Relaxed structures: amorphous Ta0.6Ge0.4O1.67N0.42 on 4H-SiC

The learned potential PET-MAD made the insulator by melting and quenching. DFT then relaxed each cell, the stacks only partly.

A periodic stack with two interfaces, and hydrogen caps where the channel is cut (C120Ge13H24N16O64Si120Ta20), relaxed in r2SCAN:
377
Lattice="9.2284 5.328 0 -9.2284 5.328 0 0 0 45.5017" pbc="T T T"
Si 1.549 2.688 0.003
Si -1.533 7.996 0.026
Si -9.211 5.325 0.057
Si -0.019 5.329 0.087
Si 1.539 7.996 0.112
C 4.605 4.466 0.54
C 0.021 1.785 0.62
C 3.083 1.784 0.592
C -4.592 4.442 0.621
C -1.543 4.397 0.604
C -7.67 4.452 0.641
C 1.539 4.456 0.626
C -3.093 7.109 0.568
C 3.082 7.101 0.649
C 6.145 7.099 0.554
C -1.529 9.762 0.642
C -0.013 7.113 0.675
Si 0.003 1.782 2.508
Si -7.684 4.445 2.526
Si -4.605 4.44 2.505
Si -1.545 4.423 2.501
Si 1.541 4.443 2.514
Si 4.613 4.448 2.474
Si -6.148 7.104 2.499
Si -3.085 7.103 2.49
Si -0.005 7.108 2.541
Si 3.083 7.097 2.523
Si 6.151 7.102 2.478
Si -1.539 9.764 2.517
C -1.538 0.888 3.142
C 1.538 0.888 3.142
C -6.152 3.552 3.142
C -3.076 3.552 3.142
C 0 3.552 3.142
C 3.076 3.552 3.142
C 6.152 3.552 3.142
C -4.614 6.216 3.142
C -1.538 6.216 3.142
C 1.538 6.216 3.142
C 4.614 6.216 3.142
C 0 8.88 3.142
Si -1.538 0.888 5.036
Si 1.538 0.888 5.036
Si -6.152 3.552 5.036
Si -3.076 3.552 5.036
Si 0 3.552 5.036
Si 3.076 3.552 5.036
Si 6.152 3.552 5.036
Si -4.614 6.216 5.036
Si -1.538 6.216 5.036
Si 1.538 6.216 5.036
Si 4.614 6.216 5.036
Si 0 8.88 5.036
C -3.076 1.776 5.666
C 0 1.776 5.666
C 3.076 1.776 5.666
C -7.69 4.44 5.666
C -4.614 4.44 5.666
C -1.538 4.44 5.666
C 1.538 4.44 5.666
C 4.614 4.44 5.666
C 7.69 4.44 5.666
C -3.076 7.104 5.666
C 0 7.104 5.666
C 3.076 7.104 5.666
Si -3.076 1.776 7.554
Si 0 1.776 7.554
Si 3.076 1.776 7.554
Si -7.69 4.44 7.554
Si -4.614 4.44 7.554
Si -1.538 4.44 7.554
Si 1.538 4.44 7.554
Si 4.614 4.44 7.554
Si 7.69 4.44 7.554
Si -3.076 7.104 7.554
Si 0 7.104 7.554
Si 3.076 7.104 7.554
C 0 0 8.178
C -4.614 2.664 8.178
C -1.538 2.664 8.178
C 1.538 2.664 8.178
C 4.614 2.664 8.178
C -6.152 5.328 8.178
C -3.076 5.328 8.178
C 0 5.328 8.178
C 3.076 5.328 8.178
C 6.152 5.328 8.178
C -1.538 7.992 8.178
C 1.538 7.992 8.178
Si 0 0 10.071
Si -4.614 2.664 10.071
Si -1.538 2.664 10.071
Si 1.538 2.664 10.071
Si 4.614 2.664 10.071
Si -6.152 5.328 10.071
Si -3.076 5.328 10.071
Si 0 5.328 10.071
Si 3.076 5.328 10.071
Si 6.152 5.328 10.071
Si -1.538 7.992 10.071
Si 1.538 7.992 10.071
C -3.076 1.776 10.702
C 0 1.776 10.702
C 3.076 1.776 10.702
C -7.69 4.44 10.702
C -4.614 4.44 10.702
C -1.538 4.44 10.702
C 1.538 4.44 10.702
C 4.614 4.44 10.702
C 7.69 4.44 10.702
C -3.076 7.104 10.702
C 0 7.104 10.702
C 3.076 7.104 10.702
H -3.076 1.776 11.772
H 0 1.776 11.772
H 3.076 1.776 11.772
H -7.69 4.44 11.772
H -4.614 4.44 11.772
H -1.538 4.44 11.772
H 1.538 4.44 11.772
H 4.614 4.44 11.772
H 7.69 4.44 11.772
H -3.076 7.104 11.772
H 0 7.104 11.772
H 3.076 7.104 11.772
H -3.076 1.776 15.632
H 0 1.776 15.632
H 3.076 1.776 15.632
H -7.69 4.44 15.632
H -4.614 4.44 15.632
H -1.538 4.44 15.632
H 1.538 4.44 15.632
H 4.614 4.44 15.632
H 7.69 4.44 15.632
H -3.076 7.104 15.632
H 0 7.104 15.632
H 3.076 7.104 15.632
C -3.076 1.776 16.702
C 0 1.776 16.702
C 3.076 1.776 16.702
C -7.69 4.44 16.702
C -4.614 4.44 16.702
C -1.538 4.44 16.702
C 1.538 4.44 16.702
C 4.614 4.44 16.702
C 7.69 4.44 16.702
C -3.076 7.104 16.702
C 0 7.104 16.702
C 3.076 7.104 16.702
Si 0 0 17.333
Si -4.614 2.664 17.333
Si -1.538 2.664 17.333
Si 1.538 2.664 17.333
Si 4.614 2.664 17.333
Si -6.152 5.328 17.333
Si -3.076 5.328 17.333
Si 0 5.328 17.333
Si 3.076 5.328 17.333
Si 6.152 5.328 17.333
Si -1.538 7.992 17.333
Si 1.538 7.992 17.333
C 0 0 19.227
C -4.614 2.664 19.227
C -1.538 2.664 19.227
C 1.538 2.664 19.227
C 4.614 2.664 19.227
C -6.152 5.328 19.227
C -3.076 5.328 19.227
C 0 5.328 19.227
C 3.076 5.328 19.227
C 6.152 5.328 19.227
C -1.538 7.992 19.227
C 1.538 7.992 19.227
Si -3.076 1.776 19.85
Si 0 1.776 19.85
Si 3.076 1.776 19.85
Si -7.69 4.44 19.85
Si -4.614 4.44 19.85
Si -1.538 4.44 19.85
Si 1.538 4.44 19.85
Si 4.614 4.44 19.85
Si 7.69 4.44 19.85
Si -3.076 7.104 19.85
Si 0 7.104 19.85
Si 3.076 7.104 19.85
C -3.076 1.776 21.738
C 0 1.776 21.738
C 3.076 1.776 21.738
C -7.69 4.44 21.738
C -4.614 4.44 21.738
C -1.538 4.44 21.738
C 1.538 4.44 21.738
C 4.614 4.44 21.738
C 7.69 4.44 21.738
C -3.076 7.104 21.738
C 0 7.104 21.738
C 3.076 7.104 21.738
Si -1.538 0.888 22.369
Si 1.538 0.888 22.369
Si -6.152 3.552 22.369
Si -3.076 3.552 22.369
Si 0 3.552 22.369
Si 3.076 3.552 22.369
Si 6.152 3.552 22.369
Si -4.614 6.216 22.369
Si -1.538 6.216 22.369
Si 1.538 6.216 22.369
Si 4.614 6.216 22.369
Si 0 8.88 22.369
C -1.538 0.888 24.262
C 1.538 0.888 24.262
C -6.152 3.552 24.262
C -3.076 3.552 24.262
C 0 3.552 24.262
C 3.076 3.552 24.262
C 6.152 3.552 24.262
C -4.614 6.216 24.262
C -1.538 6.216 24.262
C 1.538 6.216 24.262
C 4.614 6.216 24.262
C 0 8.88 24.262
Si -3.075 1.776 24.873
Si -0.003 1.771 24.927
Si -7.693 4.441 24.904
Si -4.611 4.441 24.882
Si -1.533 4.436 24.928
Si 1.535 4.433 24.901
Si 4.608 4.436 24.878
Si -6.154 7.101 24.911
Si -3.074 7.105 24.895
Si -0.003 7.1 24.895
Si 3.079 7.106 24.873
Si -1.538 9.767 24.886
C -4.604 4.443 26.749
C 3.079 7.108 26.742
C 6.145 7.094 26.735
C 1.536 4.419 26.805
C 4.591 4.428 26.773
C 7.676 4.437 26.764
C -6.16 7.095 26.844
C -3.072 7.114 26.782
C 0 7.096 26.784
C 1.526 9.773 26.813
C -0.01 1.759 26.861
C -1.524 4.427 26.88
Si 6.128 5.319 27.317
Si -4.609 2.664 27.369
Si 4.615 2.666 27.409
Si -6.141 5.295 27.414
Si -3.077 5.343 27.433
Si 3.074 5.341 27.367
Si -1.527 8.004 27.427
Si 1.545 7.993 27.363
Si -1.576 2.622 27.478
Si 1.524 2.646 27.463
Si 0.024 5.332 27.459
Si -0.039 10.618 27.483
O 6.011 5.38 28.972
O 3.02 5.452 29.018
O 1.585 7.891 29.007
O -1.771 2.433 29.099
O 1.508 2.633 29.144
N -4.499 2.719 29.093
O 4.674 2.715 29.081
O -6.006 5.16 29.051
O 0.234 5.413 29.131
O -0.154 10.491 29.098
N -3.176 5.476 29.155
N -1.593 8.084 29.152
Ge 1.653 6.296 29.73
Ta -4.573 4.379 30.074
Ta 6.106 6.811 30.189
Ta -3.17 7.322 30.155
Ge -1.092 9.507 30.357
Ta 1.737 2.717 31.011
N 7.539 5.827 31.245
O 0.368 9.083 31.336
O -3.367 3.207 31.371
O 2.518 4.352 31.377
O 1.755 6.69 31.448
O -2.463 8.544 31.383
O -3.89 5.987 31.506
O -6.18 6.927 31.496
O 4.691 6.285 31.607
N -5.894 4.103 31.76
O 0.278 2.42 32.244
Ta 1.77 8.432 32.326
Ge -1.241 1.331 32.765
Ge 5.001 7.723 32.775
Ta -5.231 5.676 32.911
Ta 3.09 5.247 33.059
O 3.359 7.227 33.453
O -2.699 1.921 33.581
O 2.421 3.351 33.695
O -6.922 5.935 33.661
O -4.529 3.919 33.955
O 4.666 4.805 34.027
O 0.932 8.711 33.998
O 1.56 5.64 34.069
O -0.317 1.019 34.231
N -1.398 5.429 34.211
O -4.151 6.543 34.251
Ta 1.293 2.104 34.452
N -2.044 8.456 34.789
Ge -2.502 6.59 34.956
Ge 0.117 5.36 35.119
Ge 5.732 4.138 35.31
Ge -0.234 8.584 35.305
Ge -4.745 3.487 35.679
N 0.514 3.614 35.911
O 2.191 1.408 35.974
O 4.433 3.334 36.243
N 0.238 7 36.187
O 4.812 7.187 36.182
O -6.276 4.001 36.374
O -3.516 4.4 36.431
O 6.55 5.2 36.451
O 0.294 9.834 36.524
N -2.577 6.723 36.917
Ta -7.361 5.22 37.306
Ge 6.027 6.601 37.339
Ta 3.224 2.598 37.478
Ge -0.115 2.979 37.547
Ge -0.937 6.933 37.576
Ge -3.686 5.545 37.764
O -1.758 2.211 37.858
N -5.349 6.243 37.924
O 1.237 1.894 38.081
O 5.199 6.204 38.832
O 3.584 3.683 38.913
O -0.256 4.028 38.979
O -3.095 4.581 39.076
O -7.361 4.763 39.131
N 2.18 6.084 39.084
N -0.612 6.975 39.24
Ta 3.734 5.443 39.881
Ta 0.557 5.704 39.985
Ta -2.076 3.481 40.314
O -1.337 1.913 40.995
Ta -7.04 5.248 40.983
O 1.998 4.538 41.252
O -1.134 4.789 41.291
O -5.084 5.45 41.313
O 2.466 1.881 41.379
O 7.291 4.639 41.413
O 3.82 6.556 41.4
O -3.457 3.399 41.5
O 4.525 3.991 41.469
O -8.73 5.517 41.579
N 0.539 6.738 41.734
O -2.562 7.266 41.664
O 2.556 8.858 41.752
Ta 2.832 3.33 42.419
Ta 6.152 3.64 42.45
Ta 2.28 7.063 42.497
Ta -1.206 0.739 42.628
Ta -1.264 6.26 42.633
Ta -4.505 4.464 42.796
O 4.521 2.86 43.747
N 6.438 5.2 43.703
N -2.986 5.289 43.673
O -1.442 2.329 43.784
O 2.864 5.455 43.761
O 4.403 8.105 43.839
O -0.009 0.023 43.937
O 1.686 2.83 43.864
O -5.965 5.298 43.863
O -1.596 7.903 43.851
O -0.177 5.441 43.979
O 1.556 7.921 43.999
Si -1.521 2.611 45.418
Si 4.592 2.692 45.432
Si -3.049 5.312 45.435
Si 6.19 5.319 45.413
Si 3.039 5.366 45.432
Si -6.127 5.326 45.492
Si 4.588 7.998 45.482

A periodic stack with two interfaces, and hydrogen caps where the channel is cut (C120Ge13H24N16O64Si120Ta20), relaxed in r2SCAN:
377
Lattice="9.2284 5.328 0 -9.2284 5.328 0 0 0 44.9395" pbc="T T T"
Si -4.643 2.684 0.006
Si 1.571 2.679 0.046
Si 4.578 2.713 0.048
Si -3.099 5.318 0.013
Si -0.006 5.266 0.025
Si 3.041 5.341 0.033
Si -6.137 5.383 0.032
Si 1.488 8 0.029
C -0.023 1.804 0.548
C 7.667 4.441 0.498
C -4.626 4.448 0.644
C -1.565 4.446 0.64
C -7.703 4.468 0.586
C -3.112 7.109 0.587
C -0.036 7.076 0.609
C 3.045 7.122 0.606
C 6.119 7.096 0.626
C 3.075 1.802 0.698
C 1.532 4.441 0.67
C 4.582 4.462 0.667
Si -0.006 1.78 2.484
Si 3.078 1.782 2.546
Si -7.693 4.447 2.495
Si -4.614 4.44 2.52
Si -1.543 4.44 2.52
Si 1.539 4.44 2.536
Si 4.608 4.444 2.532
Si 7.688 4.439 2.461
Si -3.08 7.104 2.501
Si -0.011 7.096 2.503
Si 3.072 7.106 2.51
Si 6.147 7.099 2.507
C -1.538 0.888 3.142
C 1.538 0.888 3.142
C -6.152 3.552 3.142
C -3.076 3.552 3.142
C 0 3.552 3.142
C 3.076 3.552 3.142
C 6.152 3.552 3.142
C -4.614 6.216 3.142
C -1.538 6.216 3.142
C 1.538 6.216 3.142
C 4.614 6.216 3.142
C 0 8.88 3.142
Si -1.538 0.888 5.036
Si 1.538 0.888 5.036
Si -6.152 3.552 5.036
Si -3.076 3.552 5.036
Si 0 3.552 5.036
Si 3.076 3.552 5.036
Si 6.152 3.552 5.036
Si -4.614 6.216 5.036
Si -1.538 6.216 5.036
Si 1.538 6.216 5.036
Si 4.614 6.216 5.036
Si 0 8.88 5.036
C -3.076 1.776 5.666
C 0 1.776 5.666
C 3.076 1.776 5.666
C -7.69 4.44 5.666
C -4.614 4.44 5.666
C -1.538 4.44 5.666
C 1.538 4.44 5.666
C 4.614 4.44 5.666
C 7.69 4.44 5.666
C -3.076 7.104 5.666
C 0 7.104 5.666
C 3.076 7.104 5.666
Si -3.076 1.776 7.554
Si 0 1.776 7.554
Si 3.076 1.776 7.554
Si -7.69 4.44 7.554
Si -4.614 4.44 7.554
Si -1.538 4.44 7.554
Si 1.538 4.44 7.554
Si 4.614 4.44 7.554
Si 7.69 4.44 7.554
Si -3.076 7.104 7.554
Si 0 7.104 7.554
Si 3.076 7.104 7.554
C 0 0 8.178
C -4.614 2.664 8.178
C -1.538 2.664 8.178
C 1.538 2.664 8.178
C 4.614 2.664 8.178
C -6.152 5.328 8.178
C -3.076 5.328 8.178
C 0 5.328 8.178
C 3.076 5.328 8.178
C 6.152 5.328 8.178
C -1.538 7.992 8.178
C 1.538 7.992 8.178
Si 0 0 10.071
Si -4.614 2.664 10.071
Si -1.538 2.664 10.071
Si 1.538 2.664 10.071
Si 4.614 2.664 10.071
Si -6.152 5.328 10.071
Si -3.076 5.328 10.071
Si 0 5.328 10.071
Si 3.076 5.328 10.071
Si 6.152 5.328 10.071
Si -1.538 7.992 10.071
Si 1.538 7.992 10.071
C -3.076 1.776 10.702
C 0 1.776 10.702
C 3.076 1.776 10.702
C -7.69 4.44 10.702
C -4.614 4.44 10.702
C -1.538 4.44 10.702
C 1.538 4.44 10.702
C 4.614 4.44 10.702
C 7.69 4.44 10.702
C -3.076 7.104 10.702
C 0 7.104 10.702
C 3.076 7.104 10.702
H -3.076 1.776 11.772
H 0 1.776 11.772
H 3.076 1.776 11.772
H -7.69 4.44 11.772
H -4.614 4.44 11.772
H -1.538 4.44 11.772
H 1.538 4.44 11.772
H 4.614 4.44 11.772
H 7.69 4.44 11.772
H -3.076 7.104 11.772
H 0 7.104 11.772
H 3.076 7.104 11.772
H -3.076 1.776 15.632
H 0 1.776 15.632
H 3.076 1.776 15.632
H -7.69 4.44 15.632
H -4.614 4.44 15.632
H -1.538 4.44 15.632
H 1.538 4.44 15.632
H 4.614 4.44 15.632
H 7.69 4.44 15.632
H -3.076 7.104 15.632
H 0 7.104 15.632
H 3.076 7.104 15.632
C -3.076 1.776 16.702
C 0 1.776 16.702
C 3.076 1.776 16.702
C -7.69 4.44 16.702
C -4.614 4.44 16.702
C -1.538 4.44 16.702
C 1.538 4.44 16.702
C 4.614 4.44 16.702
C 7.69 4.44 16.702
C -3.076 7.104 16.702
C 0 7.104 16.702
C 3.076 7.104 16.702
Si 0 0 17.333
Si -4.614 2.664 17.333
Si -1.538 2.664 17.333
Si 1.538 2.664 17.333
Si 4.614 2.664 17.333
Si -6.152 5.328 17.333
Si -3.076 5.328 17.333
Si 0 5.328 17.333
Si 3.076 5.328 17.333
Si 6.152 5.328 17.333
Si -1.538 7.992 17.333
Si 1.538 7.992 17.333
C 0 0 19.227
C -4.614 2.664 19.227
C -1.538 2.664 19.227
C 1.538 2.664 19.227
C 4.614 2.664 19.227
C -6.152 5.328 19.227
C -3.076 5.328 19.227
C 0 5.328 19.227
C 3.076 5.328 19.227
C 6.152 5.328 19.227
C -1.538 7.992 19.227
C 1.538 7.992 19.227
Si -3.076 1.776 19.85
Si 0 1.776 19.85
Si 3.076 1.776 19.85
Si -7.69 4.44 19.85
Si -4.614 4.44 19.85
Si -1.538 4.44 19.85
Si 1.538 4.44 19.85
Si 4.614 4.44 19.85
Si 7.69 4.44 19.85
Si -3.076 7.104 19.85
Si 0 7.104 19.85
Si 3.076 7.104 19.85
C -3.076 1.776 21.738
C 0 1.776 21.738
C 3.076 1.776 21.738
C -7.69 4.44 21.738
C -4.614 4.44 21.738
C -1.538 4.44 21.738
C 1.538 4.44 21.738
C 4.614 4.44 21.738
C 7.69 4.44 21.738
C -3.076 7.104 21.738
C 0 7.104 21.738
C 3.076 7.104 21.738
Si -1.538 0.888 22.369
Si 1.538 0.888 22.369
Si -6.152 3.552 22.369
Si -3.076 3.552 22.369
Si 0 3.552 22.369
Si 3.076 3.552 22.369
Si 6.152 3.552 22.369
Si -4.614 6.216 22.369
Si -1.538 6.216 22.369
Si 1.538 6.216 22.369
Si 4.614 6.216 22.369
Si 0 8.88 22.369
C -1.538 0.888 24.262
C 1.538 0.888 24.262
C -6.152 3.552 24.262
C -3.076 3.552 24.262
C 0 3.552 24.262
C 3.076 3.552 24.262
C 6.152 3.552 24.262
C -4.614 6.216 24.262
C -1.538 6.216 24.262
C 1.538 6.216 24.262
C 4.614 6.216 24.262
C 0 8.88 24.262
Si -3.069 1.772 24.888
Si 0.006 1.774 24.88
Si -4.615 4.435 24.869
Si -1.527 4.434 24.896
Si 1.539 4.436 24.878
Si 4.621 4.438 24.918
Si 7.69 4.439 24.934
Si -6.145 7.103 24.907
Si -3.071 7.099 24.871
Si 0.004 7.102 24.894
Si 3.072 7.106 24.909
Si 1.543 9.763 24.885
C 0.036 1.762 26.746
C -4.604 4.417 26.735
C 1.558 4.428 26.739
C -3.046 7.072 26.735
C -3.044 1.77 26.76
C -7.665 4.425 26.756
C -1.497 4.423 26.808
C 4.643 4.43 26.837
C -6.11 7.092 26.82
C 0.014 7.094 26.791
C 3.077 7.103 26.827
C -1.525 9.758 26.922
Si -3.072 5.281 27.331
Si -1.483 2.634 27.394
Si -4.585 2.654 27.369
Si 1.567 2.66 27.393
Si -9.154 5.336 27.414
Si -6.124 5.297 27.387
Si 0.055 5.317 27.409
Si 3.078 5.308 27.398
Si -1.533 7.934 27.404
Si -4.547 7.962 27.43
Si 6.144 5.366 27.513
Si 1.524 8.006 27.456
O -4.456 2.659 29
O -6.105 5.18 29.023
O 2.938 5.222 29.016
O -3.156 5.256 28.966
O -8.871 5.476 29.034
O -4.276 7.85 29.049
N -1.439 2.465 29.141
N 1.435 2.756 29.102
O 0.237 5.424 29.056
O -1.6 7.61 29.1
O 6.034 5.604 29.16
N 1.274 8.15 29.194
Ge -3.049 1.963 29.809
Ge -3.081 6.743 29.851
Ge -7.227 4.319 30.059
Ta 0.077 1.786 30.252
Ta 1.819 4.351 30.317
Ta 0.041 7.075 30.403
O -1.634 5.911 31.061
O 3.382 3.839 31.241
O 3.115 8.685 31.155
O 8.002 5.947 31.284
O 1.258 5.979 31.315
O -3.202 2.825 31.386
O 0.525 3.253 31.371
N -7.782 5.484 31.431
O -3.988 6.717 31.371
O -0.268 8.568 31.463
Ge 4.442 2.768 32.08
Ta 4.262 8.101 32.422
Ge -0.204 10.271 32.35
O 4.651 6.173 32.631
Ta -2.297 4.837 32.67
O 5.751 3.643 32.885
Ge -7.139 6.218 33.107
O 3.384 2.048 33.25
N -4.116 4.369 33.337
N 0.342 1.134 33.502
O -1.308 3.672 33.61
O -2.066 6.385 33.736
N 3.06 7.812 33.933
Ta 5.598 5.279 33.967
O 7.062 6.288 34.047
N -0.317 9.161 33.992
N -6.713 5.198 34.593
Ta -1.66 7.973 34.729
Ge -4.938 4.76 34.945
Ta -0.631 2.029 35
Ge 0.906 9.907 35.239
O 6.244 3.853 35.398
O 4.595 5.902 35.544
O 0.67 3.274 35.571
Ta 3.181 7.413 35.685
O -4.352 6.177 35.811
N 3.541 3.359 36.016
O -0.003 0.509 36.091
O -0.738 7.361 36.147
N -4.688 3.435 36.217
O 1.907 5.985 36.164
O -2.001 2.446 36.304
O 1.534 8.563 36.31
Ta 1.892 3.905 36.905
Ta 4.869 4.464 37.08
Ta -5.359 7.003 37.226
Ge -3.258 3.104 37.35
Ta 0.757 6.986 37.552
O 2.077 2.32 37.879
O 6.553 4.886 37.936
O 0.427 5.085 37.852
O -4.071 8.039 37.999
O -2.384 4.483 38.097
O 3.397 4.913 38.072
O -5.4 5.602 38.529
N 5.32 7.174 38.531
O 2.307 7.46 38.626
O -0.665 7.054 38.74
Ta -1.201 5.234 39.411
Ta 6.572 5.786 39.612
Ge 3.837 7.58 39.603
O -0.818 0.569 39.828
O 0.15 4.236 40.161
Ge -5.388 5.36 40.296
N -5.034 3.641 40.692
O 5.853 4.417 40.691
O -2.411 4.455 40.761
O 3.868 6.192 40.774
O -1.46 6.623 40.924
N -6.956 6.112 40.983
O 0.38 9.158 40.99
O -2.886 1.758 41.075
N -4.419 6.655 41.242
O 2.941 3.618 41.331
O 1.165 6.12 41.32
Ta 0.42 0.549 41.356
O 0.219 2.409 41.638
Ta 1.089 4.154 41.877
Ta 0.132 7.582 41.901
Ta -3.255 3.293 42.012
Ta 4.396 4.866 41.962
Ge -2.81 6.678 42.128
Ge -5.933 7.106 42.305
N -1.593 7.702 43.112
O 0.046 0.108 43.197
O -4.607 2.779 43.322
O -1.886 2.815 43.312
O 4.526 2.862 43.308
O 0.078 4.945 43.334
O -3.079 5.241 43.267
O 3.008 5.292 43.32
O 5.741 5.333 43.278
O 1.87 2.755 43.358
O -5.993 5.641 43.386
O 1.271 7.98 43.353
Si -0.007 0.029 44.842
Si -1.573 7.951 44.837
Si -1.61 2.687 44.916
Si 6.076 5.338 44.901
